Relaxed structures: Fm-3m InTe(111) on Fm-3m CoSi2(111)

3 cells of InTe(111) on 4 of CoSi2(111), with [11-2] along [10-1]; the film is strained by −1.1% and −1.1% in the plane and +1.4% along its normal. The learned potential PET-MAD placed the film on the substrate, for up to three pairs of terminations. DFT then relaxed up to 6 Å on each side of the interface, with the rest of the substrate held and the rest of the film rigid, and the same atoms of each slab alone.

The interface (16 Co, 12 In, 32 Si and 12 Te atoms), relaxed in r2SCAN+rVV10:
72
Lattice="7.5065 0 0 -3.7533 6.5009 0 0 0 38.4" pbc="T T F"
Si -0.005 2.168 6.69
Si 3.748 2.168 6.69
Si -1.882 5.418 6.69
Si 1.871 5.418 6.69
Co 1.873 3.248 7.307
Co 5.626 3.248 7.307
Co -0.004 6.499 7.307
Co 3.749 6.499 7.307
Si 1.873 1.083 8.084
Si 5.626 1.083 8.084
Si -0.004 4.333 8.084
Si 3.749 4.333 8.084
Si 3.75 0.002 9.608
Si 7.504 0.002 9.608
Si 1.874 3.252 9.608
Si 5.627 3.252 9.608
Co 1.87 1.084 10.38
Co 5.623 1.084 10.38
Co -0.007 4.334 10.38
Co 3.747 4.334 10.38
Si -0.003 2.168 11.148
Si 3.75 2.168 11.148
Si -1.88 5.418 11.148
Si 1.873 5.418 11.148
Si 1.869 1.077 12.673
Si 5.642 1.075 12.674
Si 0.002 4.331 12.685
Si 3.754 4.341 12.673
Co 3.755 2.166 13.403
Co 0.001 2.153 13.467
Co -1.887 5.423 13.465
Co 1.889 5.421 13.467
Si 3.752 0.002 14.178
Si 1.876 3.249 14.182
Si 5.626 3.249 14.179
Si 7.504 0 14.262
Si 3.748 2.168 15.63
Si -0.004 2.162 15.745
Si -1.886 5.421 15.745
Si 1.876 5.421 15.746
Co 3.751 0.024 16.47
Co 1.892 3.237 16.478
Co 5.604 3.241 16.472
Co 7.503 0.001 16.683
Si 1.904 1.094 17.082
Si 5.6 1.104 17.079
Si -0.005 4.335 17.053
Si 3.746 4.304 17.08
In 3.749 2.171 18.944
In 7.497 0.007 19.25
In -0.006 4.344 19.6
Te 5.045 0.042 20.973
Te 1.244 2.12 20.972
Te 4.95 4.368 20.977
In -1.229 2.198 22.91
In 2.468 4.364 22.903
In -1.258 6.486 22.902
Te -0.005 0.019 24.738
Te 3.748 2.186 24.738
Te -0.005 4.353 24.738
In 4.999 0.019 26.552
In 1.246 2.186 26.552
In -2.507 4.353 26.552
Te 2.496 0.02 28.235
Te -1.257 2.187 28.235
Te 2.496 4.354 28.235
In 7.492 0.004 30.336
In 3.739 2.171 30.336
In -0.014 4.338 30.336
Te 4.99 0.004 31.743
Te 1.237 2.171 31.743
Te 4.99 4.338 31.743

The strained slab of Fm-3m InTe(111) alone (12 In and 12 Te atoms), relaxed in r2SCAN+rVV10:
24
Lattice="7.5065 0 0 -3.7533 6.5009 0 0 0 25.92" pbc="T T F"
In -0.003 0.028 6.685
In 3.751 2.194 6.685
In -0.003 4.361 6.684
Te 4.997 0.021 8.579
Te 1.244 2.188 8.579
Te -2.51 4.355 8.579
In 2.493 0.018 10.416
In -1.261 2.185 10.416
In 2.492 4.352 10.416
Te -0.009 0.02 12.273
Te 3.744 2.187 12.273
Te -0.009 4.354 12.273
In 4.995 0.02 14.086
In 1.242 2.187 14.086
In -2.511 4.354 14.086
Te 2.493 0.021 15.769
Te -1.261 2.188 15.769
Te 2.493 4.355 15.769
In 7.489 0.005 17.87
In 3.735 2.172 17.87
In -0.018 4.339 17.87
Te 4.986 0.005 19.278
Te 1.233 2.172 19.278
Te 4.986 4.339 19.278

The interface (16 Co, 12 In, 32 Si and 12 Te atoms), relaxed in r2SCAN+rVV10:
72
Lattice="7.5065 0 0 -3.7533 6.5009 0 0 0 40.32" pbc="T T F"
Si -0.005 2.168 7.428
Si 3.748 2.168 7.428
Si -1.882 5.418 7.428
Si 1.871 5.418 7.428
Co 1.873 3.248 8.045
Co 5.626 3.248 8.045
Co -0.004 6.499 8.045
Co 3.749 6.499 8.045
Si 1.873 1.083 8.822
Si 5.626 1.083 8.822
Si -0.004 4.333 8.822
Si 3.749 4.333 8.822
Si 3.75 0.002 10.345
Si 7.504 0.002 10.345
Si 1.874 3.252 10.345
Si 5.627 3.252 10.345
Co 1.87 1.084 11.118
Co 5.623 1.084 11.118
Co -0.007 4.334 11.118
Co 3.747 4.334 11.118
Si -0.003 2.168 11.885
Si 3.75 2.168 11.885
Si -1.88 5.418 11.885
Si 1.873 5.418 11.885
Si 1.864 1.083 13.414
Si 5.643 1.088 13.414
Si 0.009 4.315 13.414
Si 3.757 4.33 13.401
Co 0.002 2.163 14.24
Co 3.749 2.18 14.179
Co -1.887 5.401 14.179
Co 1.897 5.408 14.18
Si 0.001 6.498 14.831
Si 1.874 3.247 14.969
Si 5.631 3.247 14.965
Si 3.752 6.499 14.968
Si 3.762 2.186 16.433
Si -1.903 5.413 16.433
Si 1.889 5.393 16.434
Si -0.001 2.163 16.527
Co -0.001 6.497 17.062
Co 5.612 3.25 17.329
Co 1.887 3.26 17.34
Co 3.759 6.48 17.336
Si 5.584 0.999 17.788
Si 1.969 1.079 17.791
Si 3.754 4.329 17.837
Si -0.049 4.41 17.787
Te 5.062 2.368 19.913
Te 1.389 4.167 19.918
Te -2.721 6.436 19.912
In 6.144 0.095 21.735
In 2.47 2.018 21.738
In -1.121 4.365 21.74
Te 3.748 4.33 23.492
Te -0.001 2.161 23.596
Te -0.005 6.487 23.668
In 5.004 2.164 25.391
In 1.25 4.331 25.391
In -2.503 6.498 25.391
Te 2.501 2.164 27.204
Te -1.252 4.331 27.204
Te 2.501 6.498 27.204
In -0.001 2.159 29.052
In 3.752 4.326 29.052
In -0.001 6.493 29.052
Te 5.001 2.159 30.865
Te 1.248 4.326 30.865
Te -2.506 6.493 30.865
In 2.499 2.16 32.841
In -1.254 4.327 32.841
In 2.499 6.494 32.841

The strained slab of Fm-3m InTe(111) alone (12 In and 12 Te atoms), relaxed in r2SCAN+rVV10:
24
Lattice="7.5065 0 0 -3.7533 6.5009 0 0 0 25.92" pbc="T T F"
Te 5.026 2.159 6.659
Te 1.272 4.326 6.659
Te -2.481 6.493 6.659
In 2.524 2.159 8.075
In -1.229 4.326 8.076
In 2.524 6.493 8.076
Te 0 2.146 10.156
Te 3.754 4.313 10.156
Te 0 6.48 10.156
In 5.008 2.156 11.834
In 1.255 4.323 11.834
In -2.498 6.49 11.834
Te 2.506 2.156 13.648
Te -1.247 4.323 13.648
Te 2.506 6.49 13.648
In 0.004 2.151 15.495
In 3.757 4.318 15.495
In 0.004 6.485 15.495
Te 5.006 2.151 17.308
Te 1.252 4.318 17.308
Te -2.501 6.485 17.308
In 2.504 2.151 19.284
In -1.249 4.318 19.284
In 2.504 6.485 19.284
